Relaxed surfaces of NiCo3AlSi3 (R3)

Miller indices refer to the conventional cell with roughly a = 6.3 Å, c = 7.8 Å. A slab's termination, or an adsorbate's site, needn't be the most stable one. Unless it was free, the lattice is the bulk crystal's, which may come from another functional.

A (10-11) slab (3 Al, 9 Co, 3 Ni and 9 Si atoms), relaxed in r2SCAN with the first 8 atoms held:
24
Lattice="4.4332 0 0 -0.0579 4.4328 0 0 0 26.0227" pbc="T T F"
Ni 4.357 0.076 11.445
Si 3.457 2.342 11.442
Si 2.078 0.084 12.315
Co 1.181 2.212 12.327
Co 3.406 3.239 13.57
Si 4.318 0.975 13.711
Al 1.21 3.181 14.511
Co 2.179 0.998 14.58
Si 3.527 2.123 7.124
Ni 4.352 4.367 7.176
Si 2.106 4.429 7.795
Co 1.286 2.158 7.859
Co 3.459 3.146 9.189
Si 4.393 0.914 9.287
Co 2.238 0.94 10.134
Al 1.268 3.129 10.061
Ni 4.323 0.134 15.886
Si 3.401 2.388 15.902
Si 2.031 0.144 16.743
Co 1.114 2.304 16.742
Co 3.385 3.298 17.987
Si 4.332 1.04 18.326
Co 2.146 1.097 18.778
Al 1.191 3.314 18.965

A (01-12) slab (4 Al, 12 Co, 4 Ni and 12 Si atoms), relaxed in r2SCAN with the first 13 atoms held:
32
Lattice="4.4332 0 0 0 6.2284 0 0 0 26.2362" pbc="T T F"
Si 4.26 5.247 10.786
Co 2.121 4.645 11.412
Ni 4.241 3.114 11.708
Co 3.348 0.71 12.297
Si 1.963 2.501 12.325
Al 1.152 0 12.917
Si 3.341 4.708 13.319
Co 1.066 3.988 13.848
Si 4.202 2.133 13.94
Co 2.063 1.531 14.567
Ni 4.183 0 14.862
Co 3.29 3.824 15.452
Si 1.905 5.615 15.48
Si 3.381 4.447 7.076
Co 1.157 4.022 7.612
Si 4.367 2.122 7.686
Co 2.202 1.57 8.276
Ni 4.312 6.179 8.462
Si 2.028 5.644 9.049
Co 3.4 3.809 9.253
Al 1.216 3.111 9.782
Si 3.404 1.549 10.146
Co 1.12 0.854 10.69
Al 1.094 3.141 16.076
Si 3.291 1.601 16.458
Co 0.991 0.863 16.946
Si 4.139 5.198 17.23
Co 1.995 4.677 17.76
Ni 4.207 3.05 18.01
Co 3.205 0.694 18.489
Si 1.959 2.547 18.568
Al 0.999 0.139 19.239

A (2-1-13) slab (6 Al, 18 Co, 6 Ni and 18 Si atoms), relaxed in r2SCAN with the first 16 atoms held:
48
Lattice="4.4332 0 0 0.0579 9.8608 0 0 0 24.5826" pbc="T T F"
Si 0.173 3.671 11.015
Co 1.085 8.453 10.995
Ni 0.192 5.986 11.206
Si 1.034 1.032 11.25
Co 2.312 4.441 11.416
Al 3.281 9.324 11.355
Co 3.31 1.884 11.52
Si 2.471 6.765 11.595
Co 1.085 2.552 12.988
Si 0.231 7.63 13.007
Ni 0.192 0.085 13.198
Si 1.092 4.992 13.243
Al 3.281 3.423 13.348
Co 2.37 8.401 13.408
Co 3.368 5.844 13.513
Si 2.471 0.864 13.587
Si 0.084 5.617 7.059
Co 0.972 0.595 7.192
Al 3.168 1.393 7.203
Si 1.044 2.961 7.258
Ni 0.084 7.906 7.303
Co 2.247 6.352 7.456
Si 2.337 8.648 7.504
Co 3.283 3.788 7.6
Co 1.047 4.485 9.027
Si 0.152 9.551 9.026
Ni 0.117 2.006 9.202
Si 1.026 6.938 9.237
Co 2.254 0.498 9.435
Al 3.229 5.369 9.364
Co 3.273 7.789 9.549
Si 2.423 2.796 9.59
Si 0.259 1.752 15.017
Co 1.13 6.513 14.961
Ni 0.236 4.051 15.18
Si 1.149 8.937 15.234
Al 3.341 7.37 15.339
Co 2.407 2.496 15.415
Co 3.448 9.824 15.503
Si 2.494 4.825 15.606
Co 1.192 0.645 16.883
Si 0.243 5.743 17.103
Ni 0.234 8.066 17.163
Si 1.149 3.045 17.322
Co 2.418 6.46 17.309
Al 3.407 1.441 17.432
Co 3.409 3.876 17.405
Si 2.482 8.736 17.521

A (11-20) slab (4 Al, 12 Co, 4 Ni and 12 Si atoms), relaxed in r2SCAN with the first 13 atoms held:
32
Lattice="4.4332 0 0 0.1158 6.3092 0 0 0 26.1085" pbc="T T F"
Al 3.107 1.235 10.737
Ni 0.077 3.181 10.737
Co 0.912 0.615 11.447
Co 3.252 5.321 11.61
Co 2.196 2.885 12.268
Si 0.976 4.792 12.331
Si 0.057 2.258 12.87
Si 2.297 0.643 13.238
Ni 0.019 0.026 13.851
Al 3.165 4.39 13.851
Co 0.97 3.77 14.561
Co 3.194 2.166 14.725
Co 2.254 6.04 15.382
Si 2.26 0.628 7.098
Al 3.153 4.358 7.543
Ni 0.019 0.013 7.673
Co 0.957 3.854 8.401
Co 3.197 2.17 8.494
Si 0.922 1.686 9.075
Co 2.258 6.04 9.198
Si 0.113 5.431 9.761
Si 2.368 3.783 10.105
Si 0.924 1.624 15.458
Si 0.106 5.445 15.998
Si 2.341 3.805 16.34
Ni 4.488 3.165 16.877
Al 3.065 1.193 17.091
Co 0.87 0.683 17.69
Co 3.276 5.231 17.823
Co 2.167 2.96 18.446
Si 1.018 4.884 18.487
Si 4.414 2.39 19.015

A (21-31) slab (6 Al, 18 Co, 6 Ni and 18 Si atoms), relaxed in r2SCAN with the first 16 atoms held:
48
Lattice="4.4332 0 0 0.1737 9.9631 0 0 0 24.5366" pbc="T T F"
Co 2.196 1.289 10.954
Al 3.223 6.193 10.956
Co 3.252 3.808 11.091
Si 2.471 8.819 11.175
Si 0.057 0.505 11.33
Co 1.027 5.382 11.437
Si 0.976 3.08 11.61
Ni 0.192 8.041 11.564
Al 3.165 2.223 12.928
Co 2.312 7.282 12.926
Si 2.413 4.849 13.147
Co 3.368 9.801 13.063
Si 0.173 6.498 13.302
Co 0.97 1.412 13.409
Ni 0.134 4.071 13.537
Si 1.092 9.073 13.582
Al 3.144 4.187 6.911
Co 2.293 9.136 7.138
Co 3.203 1.823 7.27
Si 2.33 6.843 7.267
Si 4.552 8.546 7.345
Si 0.958 1.133 7.451
Co 0.948 3.422 7.569
Ni 4.531 6.054 7.629
Al 3.107 0.222 8.979
Co 2.234 5.286 8.974
Si 2.374 2.809 9.171
Co 3.306 7.789 9.153
Si 0.093 4.483 9.347
Co 1.095 9.351 9.483
Ni 0.105 2.026 9.595
Si 1.017 7.066 9.621
Co 2.289 3.327 14.904
Al 3.269 8.203 14.904
Co 3.327 5.83 15.033
Si 2.322 0.886 15.131
Si 0.101 2.548 15.286
Co 1.082 7.416 15.331
Ni 0.039 0.086 15.48
Si 1.061 5.099 15.608
Co 2.356 9.291 16.881
Co 3.228 1.799 16.965
Al 3.185 4.243 17.131
Si 2.458 6.915 17.129
Co 0.975 3.393 17.177
Si 4.577 8.525 17.223
Ni 0.188 6.2 17.342
Si 0.988 1.186 17.472
